Relaxed structures: amorphous SiO2/HfO2 with an oxide layer of 50% Ag and 50% Ta

Each slab has the added oxide between SiO2 below and HfO2 above. Learned potentials melted, quenched and relaxed it. DFT then relaxed only its middle, for up to 12 steps.

A slab (Ag4Hf24O108Si24Ta4), relaxed in r2SCAN:
164
Lattice="10.5 0 0 0 10.5 0 0 0 29" pbc="T T F"
O 7.008 1.477 5.224
O 7.602 4.289 5.258
O 7.91 9.407 5.31
O 3.692 1.853 5.425
O 3.615 4.779 5.525
O 8.846 6.849 5.483
O 2.352 7.379 5.6
O 5.194 10.15 5.629
O 0.074 8.82 5.833
O 2.514 9.981 5.927
Si 6.789 10.482 5.869
Si 7.038 2.917 5.994
Si 9.007 8.393 6.036
Si 7.943 5.652 6.13
Si 3.836 0.393 6.179
Si 3.943 3.288 6.179
Si 2.973 6.073 6.348
Si 1.629 8.667 6.321
O 6.534 6.389 6.442
O 5.534 3.272 6.535
O 1.665 5.462 7.099
O 8.116 2.613 7.16
O 2.869 3.189 7.409
O 4.109 6.675 7.354
O 8.678 5.124 7.494
O 6.96 10.434 7.49
O 8.649 8.45 7.634
O 0.127 3.354 7.713
O 3.984 0.674 7.784
Si 5.672 6.67 7.773
Si 1.584 4.051 7.877
O 1.655 8.47 7.947
Si 9.042 3.619 8.008
Si 7.398 9.168 8.41
O 6.181 8.06 8.469
O 5.913 5.393 8.742
Si 3.645 0.165 9.276
O 1.862 4.285 9.449
O 2.007 0.143 9.501
Si 2.048 8.95 9.453
O 3.724 9.036 9.521
O 8.92 3.756 9.644
Ag 9.615 7.683 9.723
O 7.823 9.625 9.832
O 4.632 1.001 10.24
Si 5.573 5.131 10.334
O 8.703 1.431 10.381
O 1.238 8.094 10.495
O 5.502 3.518 10.6
O 4.106 5.814 10.613
Si 9.366 2.798 10.907
Si 1.843 3.643 10.916
Si 8.368 0.006 11.04
O 0.488 2.807 11.066
Si 4.647 2.285 11.221
O 3.101 2.741 11.351
O 6.591 5.787 11.397
O 9.795 9.999 11.553
O 8.311 7.818 11.66
Ag 0.136 6.381 11.756
O 1.942 4.953 11.918
Si 3.326 5.847 12.031
O 7.232 0.102 12.145
O 8.91 2.995 12.447
Si 7.662 6.581 12.358
O 2.902 7.347 12.491
O 5.261 1.766 12.648
O 8.838 5.478 12.701
O 1.686 10.033 12.664
Si 0.056 9.807 12.927
O 4.276 5.12 13.092
Si 6.139 0.523 13.222
Si 1.99 8.484 13.181
O 0.358 8.218 13.403
O 5.195 9.733 13.566
O 7.001 6.878 13.901
O 9.847 0.173 14.082
O 6.938 4.001 14.142
Ta 8.716 4.07 14.079
O 6.986 0.827 14.597
O 2.655 8.725 14.625
Hf 5.384 5.158 14.685
Ta 4.604 8.68 15.044
O 4.408 6.851 15.176
O 9.139 2.56 15.296
O 9.059 5.56 15.295
Ta 8.635 0.71 15.572
O 4.699 3.523 15.555
Ag 1.783 0.049 15.708
Hf 7.995 7.211 15.767
O 8.943 9.188 16.105
O 6.218 8.715 16.219
O 3.905 9.789 16.396
O 6.547 6.044 16.497
O 10.386 0.707 16.766
O 7.811 0.858 17.332
Hf 4.605 2.814 17.335
O 9.355 7.19 17.534
O 2.558 2.349 17.699
O 0.549 4.295 17.771
Hf 10.283 9.307 17.787
O 3.771 4.615 17.861
Hf 5.255 9.459 17.903
O 6.277 3.788 17.98
O 4.401 7.575 18.034
O 4.727 0.908 18.13
Hf 0.515 2.163 18.106
Hf 5.45 5.751 18.191
O 1.205 7.83 18.238
Ta 0.124 6.009 18.411
O 1.305 0.126 18.634
O 9.296 2.463 19.25
Hf 7.83 0.736 19.364
Hf 3.001 0.907 19.372
Hf 2.938 7.562 19.415
Ag 7.48 7.751 19.357
O 6.575 9.714 19.374
Hf 7.712 3.904 19.483
Hf 2.644 4.078 19.48
O 9.374 9.723 19.48
O 6.822 5.714 19.582
O 1.617 5.9 19.669
O 3.781 9.455 19.71
O 9.473 5.582 19.768
O 1.437 2.464 19.887
O 4.073 2.654 19.879
O 4.118 5.942 19.936
O 6.837 2.297 20.054
O 3.01 0.705 21.521
O 8.26 0.688 21.521
O 3.011 4.199 21.515
O 8.26 4.189 21.515
O 3.01 7.707 21.518
O 8.26 7.691 21.519
O 0.289 0.698 21.717
O 5.54 0.696 21.714
O 0.289 4.196 21.717
O 5.539 4.196 21.711
O 0.287 7.701 21.718
O 5.539 7.699 21.713
Hf 4.424 2.447 22
Hf 9.675 2.445 22.002
Hf 4.427 5.948 21.996
Hf 9.677 5.945 22.002
Hf 4.423 9.448 22.003
Hf 9.673 9.448 22.005
Hf 1.76 0.701 23.108
Hf 7.009 0.691 23.105
Hf 1.765 4.199 23.103
Hf 7.012 4.191 23.101
Hf 1.762 7.702 23.105
Hf 7.01 7.692 23.104
O 5.863 2.444 23.528
O 8.304 2.44 23.474
O 0.614 2.45 23.533
O 3.058 2.454 23.477
O 5.867 5.945 23.525
O 8.309 5.936 23.474
O 0.62 5.95 23.528
O 3.061 5.951 23.469
O 5.862 9.444 23.532
O 8.304 9.437 23.479
O 0.613 9.453 23.534
O 3.055 9.452 23.478

A slab (Ag4Hf24O108Si24Ta4), relaxed in r2SCAN:
164
Lattice="10.5 0 0 0 10.5 0 0 0 29" pbc="T T F"
O 0.666 5.363 5.137
O 9.705 2.914 5.219
O 2.442 7.147 5.507
O 10.183 0.298 5.646
O 4.953 0.424 5.578
O 7.594 1.298 5.657
O 0.193 8.203 5.743
O 2.316 9.972 5.744
Si 9.18 1.547 5.996
Si 10.303 4.247 5.952
O 4.221 5.457 5.985
Si 0.956 6.766 5.96
O 5.508 2.968 6.113
O 4.506 8.368 6.205
Si 0.749 9.684 6.209
Si 6.073 1.426 6.26
O 6.653 5.391 6.25
Si 3.874 9.891 6.28
O 9.153 5.271 6.411
Si 3.725 6.947 6.443
Si 5.353 4.503 6.63
O 0.578 3.699 7.274
Si 7.882 5.614 7.256
O 9.308 1.839 7.594
O 0.909 6.389 7.56
O 6.154 0.969 7.825
O 0.769 9.697 7.842
O 3.804 10.355 7.844
O 7.91 7.113 7.906
O 3.369 6.848 8.039
O 5.13 4.514 8.251
Si 10.492 2.656 8.369
O 7.689 4.542 8.477
O 1.204 1.643 8.747
Si 2.011 6.292 8.745
Si 4.909 0.551 8.794
Si 1.242 0.106 9.028
Ag 9.485 7.405 9.268
Si 6.329 4.569 9.357
O 2.232 4.827 9.404
O 4.265 1.749 9.653
O 9.985 3.329 9.73
O 5.582 10.016 9.812
O 1.367 7.198 9.935
O 6.069 5.94 10.173
O 6.303 3.268 10.343
O 1.245 10.022 10.447
Si 4.936 2.595 10.911
O 7.188 8.326 10.904
Si 2.485 4.328 10.951
Si 6.503 9.766 11.129
O 3.969 3.835 11.201
O 1.476 3.121 11.323
Si 10.348 3.21 11.336
O 8.391 6.135 11.278
Si 6.893 6.769 11.283
O 7.525 0.484 11.446
Si 1.571 7.036 11.576
O 3.15 0.296 11.941
O 9.578 1.943 11.899
O 2.302 5.643 11.875
O 2.45 8.299 11.989
Si 1.898 9.824 11.999
O 10.034 4.495 12.236
O 5.116 1.725 12.252
O 0.123 7.068 12.257
O 5.489 9.622 12.367
Si 9.439 5.968 12.506
Si 8.251 1.364 12.659
O 6.213 6.599 12.725
Si 4.504 0.316 12.84
O 0.847 10.114 13.108
O 7.411 2.48 13.471
O 8.775 0.292 13.747
O 8.786 6.231 13.928
O 4.247 0.036 14.378
Hf 6.925 6.839 14.541
O 1.326 1.812 14.728
O 7.14 8.778 14.742
O 2.265 8.553 15.045
Hf 1.061 10.201 15.119
O 9.203 3.358 15.34
Ag 0.828 6.773 15.43
Ta 8.331 10.025 15.434
Hf 7.237 3 15.473
O 9.952 9 15.478
O 5.137 7.118 15.568
O 5.295 3.636 15.722
Hf 4.071 8.935 15.813
Ta 0.34 2.769 15.94
O 7.362 1.102 15.974
Ag 3.96 1.891 15.956
O 1.062 4.543 15.953
O 7.023 5.378 15.953
O 2.568 0.094 16.521
O 10.145 0.782 16.513
O 3.207 5.827 16.505
Ta 5.002 5.346 16.717
O 5.267 10.144 16.933
Ag 8.947 5.519 17.211
O 8.002 9.281 17.339
O 7.673 3.243 17.693
O 1.079 2.945 17.777
Hf 2.037 4.866 17.835
O 3.66 8.435 17.801
O 4.008 3.938 17.949
O 0.865 8.68 17.935
Hf 9.71 9.858 18.303
O 0.255 5.836 18.422
O 5.411 6.191 18.358
Hf 2.448 10.037 18.423
Hf 6.461 10.15 18.414
O 0.668 0.458 19.135
O 8.288 0.74 19.058
O 5.897 1.465 19.076
O 3.068 1.218 19.275
O 2.603 6.27 19.298
Ta 7.663 2.568 19.382
Hf 4.272 7.453 19.447
Hf 4.325 2.73 19.521
Hf 0.834 7.403 19.528
Hf 0.883 2.313 19.645
O 5.744 8.922 19.812
O 9.502 3.174 19.924
O 9.686 8.681 19.922
O 2.414 3.628 20.018
O 6.149 3.671 20.055
O 2.523 8.742 20.057
O 0.771 2.326 21.677
O 4.274 2.323 21.672
O 7.773 2.327 21.671
O 0.78 7.576 21.658
O 4.274 7.575 21.669
O 7.773 7.577 21.662
O 0.779 4.851 21.861
O 4.277 4.851 21.862
O 7.777 4.854 21.86
O 0.777 10.106 21.855
O 4.279 10.102 21.868
O 7.775 10.104 21.862
Hf 2.526 8.988 22.147
Hf 9.527 8.992 22.141
Hf 2.527 3.735 22.155
Hf 6.027 3.737 22.151
Hf 9.526 3.739 22.156
Hf 6.027 8.989 22.152
Hf 0.78 6.328 23.245
Hf 7.778 6.327 23.247
Hf 0.776 1.071 23.256
Hf 4.277 1.074 23.257
Hf 7.777 1.076 23.255
Hf 4.278 6.322 23.252
O 2.526 2.368 23.631
O 6.024 2.368 23.626
O 9.52 2.372 23.633
O 2.521 7.62 23.622
O 6.03 7.617 23.625
O 9.528 7.622 23.612
O 2.529 5.177 23.677
O 6.028 5.176 23.675
O 9.529 5.182 23.675
O 2.523 10.425 23.676
O 6.029 10.426 23.683
O 9.529 10.428 23.673

A slab (Ag4Hf24O108Si24Ta4), relaxed in r2SCAN:
164
Lattice="10.5 0 0 0 10.5 0 0 0 29" pbc="T T F"
O 9.567 7.525 5.03
O 6.724 8.22 5.009
O 1.742 6.793 5.486
O 4.538 7.1 5.53
Si 8.147 7.855 5.798
Si 5.357 8.448 5.947
Si 0.199 6.823 6.008
O 7.968 3.675 6.179
O 10.166 5.298 6.258
Si 3.17 6.574 6.258
O 4.016 9.436 6.289
O 6.979 1.038 6.471
O 5.403 3.307 6.459
O 3.407 5.007 6.51
O 7.877 6.436 6.643
O 8.493 9.266 6.58
Si 6.842 2.643 6.807
Si 8.683 5.002 6.864
O 6.141 8.973 7.304
Si 7.304 10.127 7.292
Si 4.506 4.257 7.425
O 0.11 7.643 7.41
O 3.148 7.397 7.663
Si 3.329 9.028 7.738
O 1.824 9.548 7.987
O 5.345 5.358 8.339
O 6.963 2.756 8.417
O 3.683 3.305 8.437
O 8.854 4.557 8.438
Si 0.592 8.653 8.574
O 7.638 0.006 8.818
O 9.391 1.949 9.064
O 4.172 9.455 9.053
O 10.077 9.801 9.057
Si 8.358 3.186 9.159
Si 9.022 0.389 9.528
O 1.877 5.131 9.674
O 0.919 7.663 9.796
Si 3.119 4.057 9.871
Si 5.546 5.817 9.889
O 5.261 7.379 10.178
O 7.102 5.68 10.323
Si 0.955 6.21 10.52
Si 4.74 8.888 10.466
O 4.399 4.844 10.578
O 8.326 3.51 10.726
O 9.921 5.693 10.784
O 2.513 2.983 10.926
O 8.619 0.019 11.04
O 5.893 9.907 11.055
Si 8.412 5.076 11.151
O 3.495 8.736 11.499
O 1.793 6.575 11.875
Si 7.253 10.279 11.923
O 1.63 1.049 12.45
Si 2.17 2.565 12.448
Si 2.487 7.92 12.48
O 8.125 5.216 12.705
O 7.372 1.167 12.801
Ag 7.778 7.209 12.788
O 1.252 8.951 12.836
O 7.389 9.149 13.044
O 3.591 2.59 13.252
O 1.152 3.544 13.274
Si 1.03 10.43 13.454
O 9.963 0.332 13.669
O 9.166 2.846 13.763
O 3.368 7.471 13.774
Si 8.616 1.327 13.874
Si 10.435 3.67 14.387
Ta 4.342 3.299 14.813
Ag 7.385 4.614 14.781
O 9.984 5.17 14.761
O 4.323 5.176 14.864
Ag 8.824 8.946 14.858
O 1.88 10.411 14.856
O 6.024 2.698 15.21
Ag 6.358 7.322 15.199
O 8.006 0.952 15.306
O 1.438 6.521 15.299
O 4.411 0.41 15.475
Ta 3.171 6.641 15.545
O 0.287 2.971 15.806
Si 3.075 10.081 15.889
O 8.181 6.489 16.036
Ta 10.034 6.543 16.214
O 0.055 8.452 16.181
O 3.548 8.478 16.179
Hf 6.236 0.68 16.257
O 3.345 2.935 16.287
O 6.893 9.259 16.315
O 3.142 5.758 17.394
O 2.514 10.241 17.432
O 0.376 5.415 17.46
Hf 10.387 3.28 17.697
O 5.69 2.167 17.829
O 8.448 2.151 17.842
O 0.473 1.112 17.924
Hf 0.353 9.463 17.897
O 5.407 7.606 18.035
O 5.432 10.148 18.029
O 8.656 4.537 18.114
O 5.611 4.647 18.072
O 8.881 10.011 18.066
Hf 3.769 3.592 18.152
O 9.312 7.52 18.234
Hf 7.28 8.733 18.267
O 1.757 3.433 18.542
Hf 3.715 8.727 18.459
Ta 7.121 3.416 18.568
O 1.658 7.974 18.558
Hf 1.986 6.043 19.248
Hf 8.929 0.937 19.511
O 3.639 2.05 19.459
Hf 8.88 6.051 19.499
Hf 5.395 6.201 19.503
Hf 5.338 0.889 19.58
Hf 1.552 1.552 19.632
O 7.193 7.249 19.706
O 3.658 7.252 19.827
O 10.302 2.484 19.881
O 3.664 4.798 19.9
O 7.158 10.101 19.936
O 7.098 2.174 19.99
O 7.133 4.781 20.031
O 0.205 5.345 20.026
O 3.785 10.021 20.007
O 0.239 10.242 19.976
O 5.411 0.793 21.649
O 8.905 0.798 21.649
O 1.908 6.041 21.644
O 5.403 6.043 21.646
O 8.903 6.046 21.644
O 1.899 0.791 21.652
O 1.905 3.512 21.84
O 5.404 3.514 21.837
O 8.904 3.519 21.844
O 1.902 8.764 21.841
O 5.404 8.765 21.846
O 8.903 8.769 21.84
Hf 0.156 4.63 22.127
Hf 3.654 4.63 22.127
Hf 7.153 4.632 22.127
Hf 0.153 9.884 22.133
Hf 3.653 9.878 22.132
Hf 7.154 9.884 22.134
Hf 1.903 2.045 23.235
Hf 5.405 2.046 23.231
Hf 8.904 2.046 23.235
Hf 1.903 7.291 23.23
Hf 5.403 7.293 23.233
Hf 8.903 7.296 23.229
O 3.656 0.749 23.601
O 0.151 0.75 23.61
O 7.158 0.751 23.609
O 0.156 6 23.598
O 3.654 5.997 23.602
O 7.153 6 23.601
O 0.155 3.193 23.658
O 3.655 3.191 23.657
O 7.151 3.194 23.656
O 0.152 8.441 23.657
O 3.65 8.44 23.66
O 7.154 8.442 23.659

A slab (Ag4Hf24O108Si24Ta4), relaxed in r2SCAN:
164
Lattice="10.5 0 0 0 10.5 0 0 0 29" pbc="T T F"
O 8.241 4.316 5.064
O 5.349 4.508 5.197
O 0.232 5.026 5.184
O 10.277 2.437 5.586
O 2.716 5.594 5.597
O 0.695 7.567 5.654
Si 9.689 3.949 5.77
O 0.072 10.287 5.832
Si 6.854 4.629 5.879
O 8.18 1.117 6.026
Si 1.188 6.043 6.001
O 2.595 9.152 6.013
Si 3.985 4.705 6.122
O 5.634 1.477 6.246
Si 0.996 9.025 6.321
Si 9.772 1.103 6.384
O 3.477 3.138 6.361
O 6.851 6.189 6.389
O 5.046 8.304 6.825
Si 7.044 1.832 6.941
O 6.988 3.467 7.03
Si 4.295 1.884 7.058
Si 3.743 9.258 7.162
Si 5.669 6.847 7.328
O 3.729 0.395 7.375
O 9.613 4.097 7.397
O 4.532 5.652 7.373
O 0.929 5.877 7.612
O 0.747 9.041 7.931
O 9.845 1.242 8.036
O 7.288 1.22 8.437
O 4.702 2.615 8.443
Si 10.188 5.199 8.435
O 3.22 8.6 8.555
O 8.946 6.193 8.72
O 6.398 7.083 8.753
Si 8.697 1.403 9.24
Si 1.736 8.788 9.176
Si 7.634 6.513 9.613
O 0.399 4.501 9.743
O 1.186 7.466 9.918
Si 4.305 2.668 9.995
O 8.37 2.837 9.996
O 2.924 3.539 10.184
O 1.785 9.971 10.263
O 9.056 0.404 10.448
O 7.278 5.161 10.371
O 4.175 1.189 10.577
O 5.596 3.356 10.713
Si 7.215 3.638 10.806
Si 1.609 4.263 10.795
O 7.942 7.58 10.764
O 2.056 5.69 11.511
Si 1.167 7.066 11.483
O 10.164 6.644 11.916
Si 1.757 9.963 11.894
Si 9.389 0.15 12.046
Si 4.53 0.52 12.045
O 5.52 9.801 12.002
Si 8.831 7.575 12.096
O 1.122 3.46 12.161
O 0.496 0.381 12.292
O 1.674 8.357 12.329
O 9.293 9.064 12.328
O 7.384 3.482 12.416
O 3.035 0.106 12.602
O 5.034 1.797 12.949
O 8.562 0.93 13.142
O 3.909 4.275 13.164
Ta 5.689 3.518 13.405
O 8.127 7.066 13.437
Ag 9.629 2.888 13.543
Ta 2.134 4.159 13.698
Ag 5.124 8.716 13.749
O 6.11 5.433 13.804
O 1.42 5.668 14.315
Si 7.234 6.308 14.538
Ag 0.064 7.08 15.041
Ag 8.803 10.196 15.004
O 2.244 3.015 15.138
O 6.026 3.047 15.148
O 8.164 5.348 15.457
O 6.6 7.466 15.509
O 8.857 2.664 15.714
O 4.064 8.048 15.655
O 3.411 0.265 15.903
O 0.688 1.003 16.332
O 9.69 8.574 16.305
Hf 7.352 3.805 16.424
Si 3.36 9.273 16.49
Hf 2.412 1.775 16.719
O 5.845 5.403 16.926
Ta 5.411 7.343 17.031
O 1.883 8.8 16.968
Hf 9.721 1.837 17.263
O 8.228 0.617 17.6
O 4.502 9.188 17.702
Ta 0.242 8.212 17.772
O 1.268 6.414 17.921
O 3.446 3.177 18.044
O 8.799 3.739 18.042
O 0.842 3.111 18.064
O 6.335 3.109 18.236
O 4.015 6.49 18.198
O 9.344 6.763 18.348
O 6.632 7.758 18.408
O 2.558 0.408 18.54
Hf 4.875 4.561 18.544
Hf 10.461 4.988 18.582
O 10.273 9.987 18.672
O 6.246 0.155 19.442
Hf 8.144 10.384 19.438
Hf 4.396 10.289 19.477
Hf 7.663 3.437 19.741
Hf 2.531 6.71 19.659
Hf 7.832 6.797 19.705
O 1.15 8.208 19.733
Hf 2.256 3.04 19.796
O 6.485 5.162 19.765
O 1.278 4.942 20.012
Hf 1.302 10.318 19.982
O 8.7 1.667 20.158
O 3.73 4.895 20.213
O 9.02 5 20.206
O 3.823 1.614 20.315
O 3.744 8.543 20.252
O 8.654 8.549 20.265
O 0.92 1.672 20.352
O 2.473 3.291 21.877
O 7.722 3.285 21.877
O 2.471 6.786 21.877
O 7.721 6.788 21.877
O 2.471 10.285 21.875
O 7.721 10.287 21.878
O 5 3.286 22.075
O 10.252 3.286 22.073
O 5 6.788 22.072
O 10.25 6.782 22.073
O 5.001 10.287 22.073
O 10.248 10.285 22.073
Hf 3.889 1.536 22.358
Hf 9.137 1.536 22.359
Hf 3.886 5.037 22.36
Hf 9.137 5.034 22.36
Hf 3.886 8.537 22.359
Hf 9.136 8.533 22.359
Hf 1.224 3.285 23.463
Hf 6.474 3.286 23.464
Hf 1.224 6.783 23.463
Hf 6.473 6.786 23.462
Hf 1.223 10.284 23.46
Hf 6.475 10.286 23.464
O 2.521 1.537 23.828
O 7.771 1.539 23.835
O 2.52 5.039 23.835
O 7.768 5.037 23.832
O 2.521 8.536 23.834
O 7.772 8.536 23.835
O 0.079 1.536 23.886
O 5.329 1.536 23.889
O 0.077 5.034 23.89
O 5.327 5.038 23.887
O 0.08 8.534 23.883
O 5.329 8.539 23.886

A slab (Ag4Hf24O108Si24Ta4), relaxed in r2SCAN:
164
Lattice="10.5 0 0 0 10.5 0 0 0 29" pbc="T T F"
O 6.974 1.133 5.133
O 4.211 0.313 5.314
O 9.504 0.503 5.323
O 8.792 3.213 5.323
O 1.548 0.157 5.358
Si 8.408 1.641 5.722
O 10.424 8.464 5.851
Si 5.689 0.572 5.984
Si 2.854 0.858 6.03
O 9.564 5.928 5.971
Si 0.152 10.073 6.017
O 3.076 2.492 6.105
Si 8.686 4.574 6.268
O 7.142 5.053 6.25
O 6.045 9.573 6.478
Si 9.586 7.378 6.748
O 8.088 7.968 6.848
O 4.683 4.481 6.867
O 5.433 1.809 7.021
Si 4.251 2.934 7.166
Si 5.97 5.375 7.314
O 8.391 1.663 7.357
O 5.741 6.997 7.393
Si 6.633 8.383 7.391
O 2.651 0.529 7.64
O 0.504 2.255 7.695
O 0.215 10.229 7.652
O 9.149 4.119 7.762
Si 9.465 2.589 8.159
Si 1.196 0.878 8.274
O 10.138 7.206 8.282
O 3.826 2.789 8.706
O 6.43 4.784 8.75
O 6.766 9.087 8.833
O 4.158 9.442 9.405
O 9.38 2.265 9.745
Si 10.369 6.953 9.832
O 1.224 1.074 9.882
Si 5.618 9.548 9.966
O 2.359 4.167 10.15
O 10.476 5.316 10.087
Si 3.65 3.234 10.207
O 1.363 7.486 10.22
Si 6.282 4.791 10.383
O 5.861 0.55 10.684
Si 0.098 1.904 10.746
O 4.875 4.116 10.72
O 9.251 7.557 10.803
Si 1.104 4.633 11.013
O 6.261 6.265 10.999
Ag 2.687 9.801 10.951
O 3.707 6.91 11.105
O 3.595 1.938 11.209
O 7.37 4.04 11.396
O 5.784 8.679 11.377
O 0.521 3.235 11.564
Si 2.186 7.168 11.602
Si 5.168 7.238 11.688
Si 4.93 1.21 11.825
O 10.285 0.897 11.942
O 1.61 5.688 12.148
Ag 9.15 6.033 12.351
Ag 10.192 8.753 12.438
O 5.759 2.361 12.565
O 1.955 8.312 12.689
Si 7.108 3.168 12.762
O 8.313 2.146 13.006
O 4.515 0.278 13.145
O 4.928 7.005 13.294
Si 9.693 1.406 13.378
O 9.529 10.431 14.021
O 6.807 3.944 14.202
O 0.105 2.4 14.266
O 9.424 4.899 14.277
O 7.227 6.624 14.282
Si 5.758 7.166 14.682
Ta 5.366 0.062 14.834
Ag 2.72 6.312 14.936
Si 8.559 6.032 15.009
O 5.966 8.784 14.952
O 6.404 1.563 15.206
O 9.432 7.315 15.407
Hf 9.71 9.248 15.584
Ta 10.495 3.528 15.845
O 4.925 6.417 15.864
Ta 6.928 3.276 15.979
O 1.079 5.096 16.051
O 4.311 0.248 16.244
O 8.645 2.724 16.249
O 7.937 5.246 16.317
O 8.238 10.065 16.482
O 0.662 9.741 16.742
O 0.997 2.326 16.763
O 5.927 4.11 17.422
O 9.957 4.294 17.825
O 6.367 1.717 17.911
O 2.979 4.492 17.921
O 2.863 6.986 17.926
Hf 1.341 0.61 18.034
Hf 4.614 5.737 18.012
O 3.161 1.725 18.111
Hf 1.235 5.592 18.124
O 6.51 6.756 18.127
O 9.982 6.939 18.064
O 6.175 9.701 18.072
O 3.027 9.773 18.096
Hf 7.972 0.436 18.199
O 9.842 1.237 18.336
Hf 8.328 5.755 18.268
Ta 4.596 0.318 18.425
O 8.316 9.375 19.409
Hf 9.937 2.909 19.482
Hf 6.349 3.07 19.489
Hf 2.94 3.174 19.499
O 8.06 4.195 19.478
Hf 6.385 8.239 19.514
Hf 2.856 8.297 19.495
O 1.024 9.502 19.512
Hf 9.999 8.252 19.609
O 1.138 4.222 19.651
O 4.737 4.286 19.69
O 1.235 1.746 19.919
O 4.637 6.982 19.857
O 4.618 9.495 19.896
O 4.773 1.629 19.966
O 8.046 1.727 19.994
O 1.219 6.927 19.973
O 8.201 6.936 20.014
O 2.916 2.841 21.628
O 6.427 2.839 21.63
O 9.924 2.841 21.631
O 2.919 8.089 21.622
O 6.428 8.089 21.624
O 9.922 8.089 21.623
O 2.918 0.312 21.822
O 6.424 0.311 21.82
O 9.92 0.313 21.825
O 2.922 5.561 21.823
O 6.42 5.559 21.819
O 9.919 5.56 21.823
Hf 1.169 1.428 22.114
Hf 4.671 1.426 22.107
Hf 8.172 1.43 22.112
Hf 1.17 6.675 22.105
Hf 4.672 6.676 22.108
Hf 8.171 6.677 22.105
Hf 2.919 4.089 23.214
Hf 6.42 4.092 23.213
Hf 9.92 4.09 23.216
Hf 2.919 9.337 23.209
Hf 6.423 9.34 23.209
Hf 9.92 9.337 23.211
O 1.172 2.793 23.59
O 4.667 2.794 23.578
O 8.175 2.795 23.589
O 1.169 5.237 23.637
O 4.672 5.237 23.64
O 8.167 5.238 23.637
O 1.173 8.04 23.579
O 4.672 8.044 23.578
O 8.174 8.043 23.581
O 1.169 10.483 23.64
O 4.671 10.485 23.632
O 8.17 10.487 23.639

A slab (Ag4Hf24O108Si24Ta4), relaxed in r2SCAN:
164
Lattice="10.5 0 0 0 10.5 0 0 0 29" pbc="T T F"
O 3.003 5.303 5.118
O 2.218 7.992 5.152
O 0.328 6.162 5.351
O 0.389 10.054 5.389
O 3.007 0.001 5.681
O 3.948 2.685 5.672
Si 1.937 6.441 5.656
O 8.006 0.011 5.81
O 5.602 4.932 5.898
O 9.13 8.247 5.878
Si 1.809 9.397 5.914
Si 4.059 4.326 5.964
O 8.254 5.712 6.116
Si 9.542 6.713 6.229
Si 9.46 9.825 6.172
Si 3.913 1.186 6.391
O 5.473 0.71 6.547
Si 6.841 5.403 6.896
Si 6.946 0.243 7.053
O 2.064 6.485 7.282
O 3.537 4.511 7.445
O 1.465 8.93 7.477
O 6.519 6.773 7.719
O 9.767 10.467 7.662
O 3.166 1.264 7.836
O 10.076 6.903 7.756
O 6.835 9.361 7.923
O 7.665 1.368 8.004
O 7.048 4.171 7.951
Si 1.074 7.456 8.117
Si 9.141 1.09 8.679
O 3.491 9.194 8.715
Si 6.793 7.977 8.778
O 10.055 2.446 8.914
Si 3.308 4.187 9.005
Si 3.121 0.26 9.132
O 1.933 3.442 9.305
O 4.713 3.373 9.336
Si 6.28 3.824 9.355
O 1.184 7.492 9.717
O 8.102 7.75 9.736
O 3.451 5.601 9.862
O 5.653 8.143 9.893
O 8.863 0.304 10.047
O 1.745 0.405 9.973
Si 0.319 3.375 10.106
O 0.291 5.046 10.088
Si 4.293 8.929 10.109
O 7.03 2.701 10.234
O 6.385 5.235 10.181
O 4.292 0.075 10.397
Si 0.645 6.411 10.806
O 9.367 3.463 11.143
O 3.591 7.986 11.228
Si 3.493 6.342 11.292
Si 8.38 7.694 11.34
O 1.067 2.505 11.368
Si 1.345 0.919 11.471
Si 8.88 0.18 11.636
Si 7.934 2.951 11.57
O 9.883 7.079 11.601
Si 6.356 5.447 11.78
O 1.928 6.181 11.87
O 10.466 0.195 12.043
O 8.302 9.195 12.007
O 7.281 6.756 12.112
O 4.766 5.764 12.17
O 8.061 1.445 12.286
O 7.024 4.081 12.427
O 2.396 0.636 12.658
Ag 4.504 0.175 13.012
Ag 0.721 5.255 13.66
Ag 0.827 2.426 13.811
Ag 1.523 9.636 13.947
O 9.587 3.827 14.166
O 6.108 10.333 14.45
O 2.586 5.645 14.979
O 0.939 8.047 15.251
O 8.205 8.022 15.262
O 4.738 8.143 15.276
O 7.645 2.382 15.592
Ta 6.428 8.843 15.595
O 2.187 2.865 15.697
O 4.866 3.464 15.68
Hf 5.77 1.614 15.842
Ta 8.776 3.84 15.789
O 3.866 0.843 15.907
O 10.213 5.691 16.007
O 1.1 0.412 16.101
Hf 2.963 7.542 16.136
Ta 9.851 7.56 16.134
Ta 3.372 4.481 16.189
O 7.494 5.146 16.224
Si 2.408 1.373 16.312
O 6.726 10.315 16.742
O 4.03 6.09 16.954
O 9.838 3.554 17.416
O 6.378 7.737 17.515
O 9.803 8.992 17.457
O 1.496 6.894 17.588
O 2.966 8.853 17.683
O 5.983 2.046 17.834
O 2.293 4.268 17.923
O 2.188 1.464 17.968
O 9.164 6.633 17.973
Hf 0.417 0.227 18.068
Hf 0.399 5.306 18.104
Hf 7.061 5.794 18.06
O 9.13 1.097 18.198
Hf 7.101 0.398 18.606
O 5.419 4.916 18.738
O 7.828 4.168 19.111
O 5.374 10.081 19.19
Hf 2.205 7.96 19.269
Hf 9.291 2.816 19.396
Hf 2.155 2.869 19.442
Hf 9.358 8.096 19.426
Hf 5.843 3.198 19.486
Hf 5.782 8.246 19.468
O 0.672 9.329 19.505
O 7.825 9.346 19.577
O 0.413 4.083 19.702
O 0.565 1.569 19.875
O 4.031 2.34 19.915
O 0.511 6.76 19.89
O 7.466 6.885 19.898
O 4.029 7.273 19.912
O 7.468 1.82 20.029
O 2.289 2.914 21.604
O 5.786 2.915 21.6
O 9.287 2.916 21.601
O 2.289 8.162 21.587
O 5.793 8.165 21.587
O 9.296 8.162 21.585
O 2.29 0.387 21.791
O 5.789 0.389 21.795
O 9.292 0.389 21.789
O 2.292 5.632 21.787
O 5.791 5.635 21.779
O 9.291 5.635 21.785
Hf 0.541 1.503 22.083
Hf 4.04 1.504 22.087
Hf 7.541 1.504 22.084
Hf 0.542 6.75 22.067
Hf 4.041 6.751 22.066
Hf 7.541 6.753 22.065
Hf 2.291 4.167 23.186
Hf 5.79 4.171 23.181
Hf 9.289 4.168 23.183
Hf 2.29 9.411 23.175
Hf 5.791 9.413 23.177
Hf 9.293 9.411 23.173
O 0.54 8.114 23.543
O 4.044 8.119 23.538
O 7.543 8.12 23.538
O 0.541 0.056 23.605
O 4.037 0.06 23.61
O 7.544 0.06 23.605
O 0.536 2.869 23.558
O 4.042 2.872 23.561
O 7.538 2.874 23.556
O 0.541 5.312 23.601
O 4.042 5.316 23.601
O 7.538 5.318 23.599
